Relaxed crystal structures

Pd3H2 (P-3m1), relaxed in r2SCAN:
{"group": "P-3m1", "cell": {"a": 2.932, "c": 6.981}, "sites": [["Pd", "2d", "1/3", "2/3", 0.3184], ["H", "2d", "1/3", "2/3", 0.5992], ["Pd", "1a", 0, 0, 0]]}

KZr2S2 (P-3m1), relaxed in r2SCAN:
{"group": "P-3m1", "cell": {"a": 3.582, "c": 10.284}, "sites": [["S", "2d", "1/3", "2/3", 0.222], ["Zr", "2d", "1/3", "2/3", 0.6255], ["K", "1a", 0, 0, 0]]}

KZr2S2 (R-3m), no spin, relaxed in r2SCAN:
{"group": "R-3m", "cell": {"a": 3.604, "c": 30.846}, "sites": [["K", "3a", 0, 0, 0], ["S", "6c", 0, 0, 0.4088], ["Zr", "6c", 0, 0, 0.126]]}

Ti3Cd2 (P-3m1), relaxed in r2SCAN:
{"group": "P-3m1", "cell": {"a": 2.994, "c": 12.069}, "sites": [["Ti", "2d", "1/3", "2/3", 0.1876], ["Cd", "2d", "1/3", "2/3", 0.6077], ["Ti", "1a", 0, 0, 0]]}

K2ZrAs2 (P-3m1), relaxed in BEEF-vdW:
{"group": "P-3m1", "cell": {"a": 4.113, "c": 11.785}, "sites": [["As", "2d", "1/3", "2/3", 0.1239], ["K", "2d", "1/3", "2/3", 0.6905], ["Zr", "1a", 0, 0, 0]]}

Na2ZrAs2 (P-3m1), relaxed in r2SCAN:
{"group": "P-3m1", "cell": {"a": 4.163, "c": 7.64}, "sites": [["As", "2d", "1/3", "2/3", 0.191], ["Na", "2d", "1/3", "2/3", 0.6274], ["Zr", "1a", 0, 0, 0]]}

Na2ThAs2 (P-3m1), relaxed in r2SCAN:
{"group": "P-3m1", "cell": {"a": 4.491, "c": 7.553}, "sites": [["As", "2d", "1/3", "2/3", 0.2069], ["Na", "2d", "1/3", "2/3", 0.6215], ["Th", "1a", 0, 0, 0]]}

Na2UAs2 (P-3m1), relaxed in r2SCAN:
{"group": "P-3m1", "cell": {"a": 4.41, "c": 7.506}, "sites": [["As", "2d", "1/3", "2/3", 0.2005], ["Na", "2d", "1/3", "2/3", 0.6238], ["U", "1a", 0, 0, 0]]}

Na2ThAs2 (Pnma), relaxed in r2SCAN:
{"group": "Pnma", "cell": {"a": 7.506, "b": 3.984, "c": 17.27}, "sites": [["Th", "4c", 0.1184, 0.25, 0.3102], ["Na", "4c", 0.1402, 0.25, 0.5361], ["Na", "4c", 0.0464, 0.25, 0.0871], ["As", "4c", 0.1916, 0.25, 0.7055], ["As", "4c", 0.2526, 0.25, -0.075]]}

Na2ThAs2 (P63/mmc), relaxed in r2SCAN:
{"group": "P6_3/mmc", "cell": {"a": 4.357, "c": 16.043}, "sites": [["Th", "2b", 0, 0, 0.25], ["As", "4f", "1/3", "2/3", 0.142], ["Na", "4f", "1/3", "2/3", 0.9412]]}
